Relaxed structures: P-4m2 AlGaAs2(001) [zincblende (100)] on I-4 ZnGa2Se4(100)

4 cells of AlGaAs2(001) on 1 of ZnGa2Se4(100), with [1-10] along [010]; the film is strained by −2.1% and −3.8% in the plane and +2.8% along its normal. The learned potential PET-MAD placed the film on the substrate, for up to three pairs of terminations. DFT then relaxed up to 6 Å on each side of the interface, with the rest of the substrate held and the rest of the film rigid, and the same atoms of each slab alone.

The interface (16 Al, 32 As, 30 Ga, 28 Se and 7 Zn atoms), relaxed in r2SCAN+rVV10:
113
Lattice="5.5327 0 0 0 10.8763 0 0 0 56" pbc="T T F"
Se 1.448 1.269 6.696
Se 4.108 4.161 6.798
Ga 2.735 2.649 8.044
Zn 0.331 0.429 8.533
Ga 5.198 5.013 8.624
Se 4.11 6.917 9.563
Se 1.465 9.426 9.609
Se 4.124 1.496 9.765
Se 1.405 3.945 9.754
Zn 2.758 5.484 11.076
Ga 0.014 8.172 11.078
Ga 2.786 10.86 11.06
Se 1.337 1.426 12.375
Se 4.229 4.01 12.403
Se 1.437 6.887 12.548
Se 4.061 9.427 12.514
Zn 0 0 13.843
Ga 2.766 2.719 13.843
Ga 0 5.438 13.843
Se 4.096 6.887 15.138
Se 1.472 9.427 15.172
Se 4.204 1.449 15.315
Se 1.295 3.989 15.28
Ga 2.766 0 16.609
Zn 2.766 5.438 16.609
Ga 0 8.157 16.609
Se 1.329 1.449 17.904
Se 4.238 3.989 17.939
Se 4.061 9.427 18.047
Se 1.437 6.887 18.081
Zn 0 0 19.376
Ga 2.766 2.719 19.376
Ga 0 5.438 19.376
Se 4.088 6.888 20.686
Se 1.451 9.385 20.684
Se 4.216 1.422 20.834
Se 1.303 4.007 20.809
Ga 2.788 10.802 22.077
Zn 2.726 5.471 22.217
Ga 0.012 8.12 22.161
Se 1.458 1.451 23.346
Se 4.303 3.999 23.338
Se 4.039 9.379 23.609
Se 1.353 6.91 23.724
Zn 5.311 0.287 24.533
Ga 2.859 2.772 24.841
Ga 5.315 5.485 25.012
Se 4.484 1.666 26.236
Se 1.546 4.197 26.238
Ga 3.506 5.684 26.746
Ga 3.479 0.299 28.082
As 4.993 9.44 28.563
As 1.696 1.666 28.712
As 4.286 4.634 28.879
As 2.553 6.487 28.887
Al 0.603 0.074 30.18
Al 3.223 2.814 30.23
Al 0.624 5.56 30.195
Al 3.575 8.327 30.202
As 4.745 1.482 31.622
As 2.03 9.602 31.618
As 1.932 4.191 31.723
As 4.859 6.952 31.713
Ga 3.382 0.118 33.096
Ga 0.575 2.8 33.139
Ga 3.4 5.567 33.107
Ga 0.673 8.307 33.149
As 2.007 1.478 34.571
As 4.774 4.197 34.571
As 2.007 6.916 34.571
As 4.774 9.636 34.571
Al 0.625 0.12 36.03
Al 3.391 2.84 36.03
Al 0.625 5.559 36.03
Al 3.391 8.278 36.03
As 4.776 1.481 37.486
As 2.009 4.2 37.486
As 4.776 6.919 37.486
As 2.009 9.638 37.486
Ga 3.393 0.122 38.945
Ga 0.627 2.841 38.945
Ga 3.393 5.56 38.945
Ga 0.627 8.279 38.945
As 2.007 1.478 40.401
As 4.774 4.197 40.401
As 2.007 6.916 40.401
As 4.774 9.636 40.401
Al 0.625 0.12 41.859
Al 3.391 2.84 41.859
Al 0.625 5.559 41.859
Al 3.391 8.278 41.859
As 4.776 1.481 43.316
As 2.009 4.2 43.316
As 4.776 6.919 43.316
As 2.009 9.638 43.316
Ga 3.393 0.122 44.774
Ga 0.627 2.841 44.774
Ga 3.393 5.56 44.774
Ga 0.627 8.279 44.774
As 2.003 1.487 46.22
As 4.779 4.189 46.221
As 2.003 6.925 46.22
As 4.779 9.627 46.221
Al 0.622 0.123 47.698
Al 3.389 2.841 47.706
Al 0.622 5.561 47.698
Al 3.389 8.279 47.706
As 4.536 1.24 49.232
As 2.237 4.441 49.231
As 4.536 6.679 49.232
As 2.237 9.879 49.231
Ga 0.62 2.839 49.291
Ga 0.62 8.277 49.291

The strained slab of P-4m2 AlGaAs2(001) [zincblende (100)] alone (16 Al, 32 As and 16 Ga atoms), relaxed in r2SCAN+rVV10:
64
Lattice="5.5327 0 0 0 10.8763 0 0 0 34.56" pbc="T T F"
Ga 3.388 0.117 6.87
Ga 3.389 5.555 6.872
As 1.778 1.712 6.995
As 5.002 3.962 6.994
As 1.778 7.151 6.995
As 5.001 9.399 6.994
Al 0.623 0.117 8.536
Al 3.391 2.837 8.543
Al 0.624 5.556 8.536
Al 3.39 8.275 8.543
As 4.769 1.47 10.009
As 2.013 4.204 10.008
As 4.769 6.908 10.009
As 2.012 9.643 10.009
Ga 3.391 0.118 11.465
Ga 0.625 2.837 11.454
Ga 3.391 5.556 11.465
Ga 0.625 8.275 11.454
As 2.008 1.478 12.911
As 4.775 4.197 12.911
As 2.008 6.916 12.911
As 4.775 9.635 12.911
Al 0.626 0.12 14.37
Al 3.392 2.839 14.37
Al 0.626 5.558 14.37
Al 3.392 8.277 14.37
As 4.776 1.48 15.826
As 2.01 4.199 15.826
As 4.776 6.918 15.826
As 2.01 9.637 15.826
Ga 3.394 0.122 17.284
Ga 0.628 2.841 17.284
Ga 3.394 5.56 17.284
Ga 0.628 8.279 17.284
As 2.008 1.478 18.74
As 4.775 4.197 18.74
As 2.008 6.916 18.74
As 4.775 9.635 18.74
Al 0.626 0.12 20.199
Al 3.392 2.839 20.199
Al 0.626 5.558 20.199
Al 3.392 8.277 20.199
As 4.776 1.48 21.655
As 2.01 4.199 21.655
As 4.776 6.918 21.655
As 2.01 9.637 21.655
Ga 3.394 0.122 23.114
Ga 0.628 2.841 23.114
Ga 3.394 5.56 23.114
Ga 0.628 8.279 23.114
As 2.004 1.486 24.559
As 4.78 4.189 24.56
As 2.004 6.924 24.559
As 4.78 9.627 24.56
Al 0.622 0.123 26.038
Al 3.39 2.84 26.045
Al 0.622 5.561 26.038
Al 3.39 8.278 26.045
As 4.537 1.24 27.572
Ga 0.621 2.838 27.63
As 2.238 4.44 27.571
As 4.537 6.678 27.572
Ga 0.621 8.277 27.63
As 2.238 9.878 27.571
